Relaxed point defects in W4Co4CB3 (Pm)

Each is one defect in a periodic cell, named by the atoms that it adds and removes. Nearby atoms may have rearranged, and its site needn't be the most stable one. Unless it was free, the lattice is the bulk crystal's, which may come from another functional.

Cu in place of one W atom (B24C8Co32CuW31, net moment 1.5 μB), relaxed in r2SCAN:
96
Lattice="-5.6845 6.425 -6.5491 -5.6845 -6.425 -6.5491 -0.0087 -25.6999 13.1058" pbc="T T T"
B -10.073 -1.611 -10.65
W -8.687 -4.817 -8.68
W -8.67 -1.616 -8.685
B -9.843 -6.425 -7.362
Co -7.727 0.007 -6.987
Co -7.713 -6.422 -6.931
Co -7.713 -3.212 -6.931
Co -9.374 -11.242 -6.151
Co -9.343 -8.035 -6.164
B -7.243 -8.052 -5.75
B -7.232 -4.817 -5.718
B -7.244 -1.583 -5.75
W -5.529 -6.419 -5.407
W -5.529 -3.215 -5.406
W -5.539 0.005 -5.413
W -5.539 3.21 -5.413
W -8.364 -12.838 -4.408
W -8.364 -9.646 -4.408
B -10.067 -14.448 -4.098
B -4.381 -4.817 -4.111
B -4.389 -1.598 -4.101
B -4.392 1.608 -4.099
Co -6.52 -11.242 -3.606
Co -6.525 -8.028 -3.609
Co -6.528 -4.818 -3.605
Co -4.883 -9.638 -2.885
Co -4.872 -6.428 -2.881
Co -4.873 -3.206 -2.881
Co -4.883 0.004 -2.885
C -7.003 -12.853 -2.433
C -7.002 -9.632 -2.433
C -7.019 -6.425 -2.436
W -8.693 -17.667 -2.128
W -8.687 -14.449 -2.127
Cu -3.145 -4.816 -2.12
W -2.986 -1.593 -2.136
W -5.842 -14.463 -1.129
W -5.854 -11.242 -1.131
W -5.842 -8.021 -1.129
W -5.851 -4.818 -1.139
B -9.85 -19.277 -0.82
B -4.158 -9.635 -0.813
B -4.146 -6.414 -0.836
B -4.147 -3.22 -0.835
Co -7.726 -19.272 -0.389
Co -7.726 -16.062 -0.389
Co -7.72 -12.848 -0.373
Co -2.042 -3.216 -0.438
Co -9.338 -24.092 0.397
Co -9.348 -20.884 0.396
Co -3.655 -11.242 0.386
Co -3.659 -8.025 0.385
B -7.238 -20.882 0.842
B -7.234 -17.667 0.826
B -7.238 -14.452 0.842
B -1.574 -4.817 0.798
W -5.533 -19.274 1.137
W -5.533 -16.06 1.137
W -5.537 -12.84 1.15
W -5.537 -9.645 1.15
W -2.689 -12.852 2.141
W -2.69 -9.632 2.142
W -8.372 -25.697 2.181
W -8.372 -22.488 2.181
B -4.382 -17.667 2.44
B -4.382 -14.462 2.451
B -4.397 -11.242 2.463
Co -6.505 -20.847 2.93
Co -6.534 -17.667 2.946
Co -0.841 -8.031 2.94
Co -6.578 -24.093 2.999
Co -4.89 -22.484 3.66
Co -4.874 -19.261 3.669
Co -4.874 -16.074 3.669
Co -4.889 -12.851 3.659
C -7.021 -25.738 4.11
C -7.021 -22.447 4.11
C -6.996 -19.27 4.111
C -1.333 -9.635 4.113
W -2.999 -17.667 4.423
W -3.003 -14.461 4.422
W -5.851 -27.301 5.408
W -5.861 -24.093 5.411
W -5.851 -20.883 5.408
W -5.85 -17.667 5.424
B -4.166 -22.483 5.729
B -4.157 -19.271 5.737
B -4.157 -16.063 5.737
Co -2.036 -16.062 6.176
Co -3.668 -24.092 6.933
Co -3.664 -20.876 6.945
B -1.556 -17.667 7.396
W -2.696 -25.698 8.692
W -2.696 -22.486 8.692
Co -0.82 -20.912 9.479
C -1.312 -22.49 10.66

Cu in place of one Co atom (B24C8Co31CuW32), relaxed in r2SCAN:
96
Lattice="-5.6845 6.425 -6.5491 -5.6845 -6.425 -6.5491 -0.0087 -25.6999 13.1058" pbc="T T T"
B -10.053 -1.624 -10.695
W -8.692 -4.815 -8.681
W -8.671 -1.632 -8.671
B -9.844 -6.424 -7.374
Co -7.718 -6.424 -6.942
Co -7.717 -3.212 -6.932
Co -7.716 0.001 -6.936
Co -9.35 -11.231 -6.166
Co -9.343 -8.026 -6.16
B -7.236 -8.026 -5.724
B -7.236 -4.821 -5.723
B -7.234 -1.606 -5.721
W -5.521 -6.424 -5.447
W -5.535 -3.222 -5.409
W -5.535 0.002 -5.407
W -5.535 3.225 -5.409
W -8.374 -12.848 -4.403
W -8.374 -9.634 -4.402
B -10.076 -14.456 -4.095
B -4.369 -4.798 -4.147
B -4.392 -1.611 -4.095
B -4.392 1.614 -4.095
Co -6.527 -11.234 -3.61
Co -6.544 -8.021 -3.608
Co -6.544 -4.826 -3.608
Co -4.88 -9.62 -2.885
Cu -4.833 -6.424 -2.907
Co -4.88 -3.227 -2.885
Co -4.882 0.001 -2.887
C -7.002 -12.848 -2.444
C -6.996 -9.629 -2.439
W -8.697 -17.667 -2.126
W -8.691 -14.459 -2.133
W -2.986 -4.791 -2.122
W -3.007 -1.607 -2.132
W -5.849 -14.457 -1.139
W -5.849 -11.24 -1.139
W -5.866 -8.007 -1.124
W -5.866 -4.84 -1.124
B -9.857 -19.274 -0.809
B -4.168 -9.641 -0.82
B -4.13 -6.424 -0.791
B -4.168 -3.206 -0.82
Co -7.749 -19.274 -0.356
Co -7.716 -16.066 -0.39
Co -7.717 -12.849 -0.393
Co -2.033 -3.21 -0.383
Co -9.338 -24.087 0.376
Co -9.358 -20.886 0.395
Co -3.659 -11.246 0.389
Co -3.665 -8.041 0.383
B -7.242 -20.876 0.831
B -7.242 -17.671 0.831
B -7.237 -14.458 0.82
B -1.549 -4.816 0.828
W -5.533 -19.273 1.144
W -5.537 -16.058 1.14
W -5.535 -12.848 1.141
W -5.537 -9.639 1.14
W -8.372 -25.699 2.136
W -8.371 -22.478 2.146
W -2.683 -12.849 2.146
W -2.69 -9.638 2.147
B -4.391 -17.666 2.455
B -4.392 -14.454 2.453
B -4.392 -11.243 2.453
Co -6.536 -24.093 2.941
Co -6.533 -20.876 2.943
Co -6.533 -17.671 2.943
Co -0.842 -8.037 2.94
Co -4.885 -22.486 3.664
Co -4.882 -19.273 3.667
Co -4.885 -16.061 3.663
Co -4.885 -12.848 3.667
C -7.009 -25.698 4.115
C -7.009 -22.487 4.12
C -7.017 -19.274 4.115
C -1.311 -9.643 4.111
C -1.395 -12.849 4.184
W -3.006 -17.663 4.416
W -3.013 -14.455 4.423
W -5.859 -27.305 5.419
W -5.859 -24.092 5.419
W -5.856 -20.882 5.417
W -5.856 -17.665 5.417
B -4.165 -22.486 5.731
B -4.151 -19.273 5.722
B -4.165 -16.061 5.731
Co -2.031 -16.056 6.159
Co -3.674 -24.086 6.944
Co -3.654 -20.885 6.925
B -1.553 -17.664 7.369
W -2.699 -25.698 8.707
W -2.687 -22.494 8.695
Co -0.852 -20.878 9.49
C -1.324 -22.485 10.668

Cu in place of one B atom (B23C8Co32CuW32), relaxed in r2SCAN:
96
Lattice="-5.6845 6.425 -6.5491 -5.6845 -6.425 -6.5491 -0.0087 -25.6999 13.1058" pbc="T T T"
B -10.09 -1.611 -10.647
W -8.685 -4.819 -8.683
W -8.692 -1.6 -8.679
B -9.844 -6.429 -7.374
Co -7.73 -6.424 -6.945
Co -7.73 -3.213 -6.945
Co -7.716 0.011 -6.948
Co -9.349 -11.244 -6.164
Co -9.324 -8.049 -6.173
B -7.237 -8.036 -5.727
B -7.241 -4.819 -5.731
B -7.237 -1.602 -5.727
W -5.547 -6.429 -5.409
W -5.547 -3.208 -5.409
W -5.535 0 -5.406
W -5.535 3.213 -5.406
W -8.373 -12.847 -4.406
W -8.373 -9.641 -4.406
B -10.065 -14.439 -4.088
B -4.378 -4.819 -4.11
B -4.406 -1.601 -4.098
B -4.386 1.606 -4.098
Co -6.52 -11.244 -3.619
Co -6.53 -8.037 -3.609
Co -6.535 -4.819 -3.615
Co -4.879 -9.632 -2.893
Co -4.898 -6.417 -2.885
Co -4.898 -3.221 -2.885
Co -4.879 -0.006 -2.893
C -7.024 -12.854 -2.455
C -7.024 -9.634 -2.455
C -7.01 -6.425 -2.439
W -8.696 -17.669 -2.129
W -8.702 -14.481 -2.14
W -3.018 -4.819 -2.139
W -3.008 -1.612 -2.13
W -5.824 -11.244 -1.192
W -5.843 -14.467 -1.138
W -5.843 -8.02 -1.138
W -5.861 -4.819 -1.136
B -9.85 -19.271 -0.814
B -4.159 -9.633 -0.825
B -4.16 -6.417 -0.823
B -4.16 -3.221 -0.823
Co -7.755 -12.949 -0.486
Co -7.723 -19.27 -0.381
Co -7.723 -16.067 -0.381
Co -2.031 -3.223 -0.399
Co -9.43 -24.094 0.364
Co -9.367 -20.865 0.393
Co -3.671 -11.244 0.385
Co -3.64 -8.013 0.376
B -7.239 -20.876 0.838
B -7.236 -17.669 0.834
B -7.239 -14.462 0.838
B -1.549 -4.819 0.827
W -5.534 -19.276 1.144
W -5.534 -16.062 1.144
W -5.484 -12.932 1.155
W -5.484 -9.555 1.155
W -2.691 -12.848 2.14
W -2.691 -9.64 2.14
W -8.412 -25.75 2.171
W -8.412 -22.438 2.171
B -4.386 -17.669 2.454
B -4.381 -14.473 2.461
B -4.413 -11.244 2.451
Co -6.53 -17.669 2.934
Co -0.846 -8.026 2.94
Co -6.535 -20.872 2.956
Co -6.511 -24.094 3.06
Co -4.878 -22.473 3.676
Co -4.882 -19.268 3.664
Co -4.882 -16.069 3.664
Co -4.878 -12.864 3.676
C -7.014 -25.707 4.124
C -7.014 -22.481 4.124
C -7.019 -19.27 4.119
C -1.326 -9.637 4.11
W -3.002 -17.669 4.436
W -3.018 -14.431 4.409
W -5.86 -27.307 5.42
W -5.84 -24.094 5.441
W -5.86 -20.88 5.42
W -5.87 -17.669 5.41
B -4.165 -22.491 5.735
B -4.177 -19.288 5.721
B -4.177 -16.05 5.721
Co -2.071 -15.963 6.063
Co -3.66 -24.094 6.946
Co -3.683 -20.897 6.942
Cu -1.489 -17.669 7.406
W -2.695 -25.7 8.7
W -2.695 -22.487 8.7
Co -0.85 -20.891 9.505
C -1.335 -22.492 10.668

Cu in place of one C atom (B24C7Co32CuW32), relaxed in r2SCAN:
96
Lattice="-5.6845 6.425 -6.5491 -5.6845 -6.425 -6.5491 -0.0087 -25.6999 13.1058" pbc="T T T"
B -10.073 -1.608 -10.651
W -8.693 -4.814 -8.68
W -8.745 -1.676 -8.665
B -9.854 -6.424 -7.362
Co -7.723 -6.424 -6.949
Co -7.725 -3.223 -6.92
Co -9.35 -8.019 -6.158
Co -9.358 -11.225 -6.147
B -7.231 -8.026 -5.723
B -7.231 -4.821 -5.723
B -7.233 -1.61 -5.715
W -5.537 -6.424 -5.413
W -5.532 -3.209 -5.406
W -5.529 0.001 -5.419
W -5.532 3.212 -5.406
W -8.382 -12.849 -4.387
W -8.368 -9.637 -4.4
B -10.069 -14.446 -4.093
B -4.388 -4.814 -4.102
B -4.39 -1.596 -4.101
B -4.39 1.599 -4.101
Co -6.527 -11.252 -3.613
Co -6.518 -8.026 -3.619
Co -6.518 -4.821 -3.619
Co -4.908 -9.656 -2.894
Co -4.88 -6.424 -2.889
Co -4.908 -3.191 -2.894
Co -4.877 0.001 -2.887
C -7.007 -12.849 -2.44
C -7.003 -9.639 -2.441
C -7.008 -6.424 -2.442
W -8.678 -17.665 -2.123
W -8.684 -14.448 -2.122
W -3.061 -4.746 -2.115
W -3.008 -1.608 -2.13
W -5.852 -14.45 -1.133
W -5.852 -11.247 -1.133
W -5.851 -8.024 -1.141
W -5.851 -4.823 -1.141
B -9.875 -19.274 -0.829
B -4.171 -9.653 -0.81
B -4.138 -6.424 -0.824
B -4.171 -3.194 -0.81
Co -7.721 -19.274 -0.387
Co -7.723 -16.061 -0.387
Co -7.726 -12.848 -0.388
Co -2.041 -3.199 -0.371
Co -2.072 -6.424 -0.274
Co -9.352 -24.085 0.379
Co -9.339 -20.871 0.393
Co -3.665 -11.253 0.391
Co -3.673 -8.047 0.402
B -7.235 -20.878 0.826
B -7.235 -17.669 0.826
B -7.232 -14.464 0.817
B -1.548 -4.812 0.834
W -5.535 -19.274 1.145
W -5.53 -16.083 1.13
W -5.53 -9.614 1.13
W -5.556 -12.848 1.178
W -8.413 -25.699 2.085
W -8.391 -22.478 2.139
W -2.678 -12.849 2.14
W -2.684 -9.635 2.149
B -4.384 -17.676 2.456
B -4.383 -14.47 2.453
B -4.382 -11.227 2.453
Co -6.491 -23.937 2.852
Co -6.534 -20.872 2.946
Co -6.534 -17.675 2.946
Co -0.842 -8.02 2.936
Co -4.799 -12.849 3.645
Co -4.846 -22.454 3.668
Co -4.892 -19.274 3.674
Co -4.846 -16.093 3.668
Cu -7.051 -25.698 4.115
C -7.033 -22.465 4.132
C -7.015 -19.274 4.121
C -1.319 -9.633 4.108
W -3 -17.674 4.427
W -2.993 -14.457 4.427
W -5.833 -27.372 5.432
W -5.833 -24.025 5.432
W -5.857 -20.886 5.417
W -5.857 -17.661 5.417
B -4.142 -22.479 5.731
B -4.166 -19.273 5.733
B -4.142 -16.068 5.731
Co -2.038 -16.061 6.162
Co -3.655 -24.101 6.942
Co -3.667 -20.887 6.928
B -1.548 -17.658 7.367
W -2.691 -25.698 8.698
W -2.707 -22.494 8.688
Co -0.806 -21.035 9.401
C -1.348 -22.507 10.681
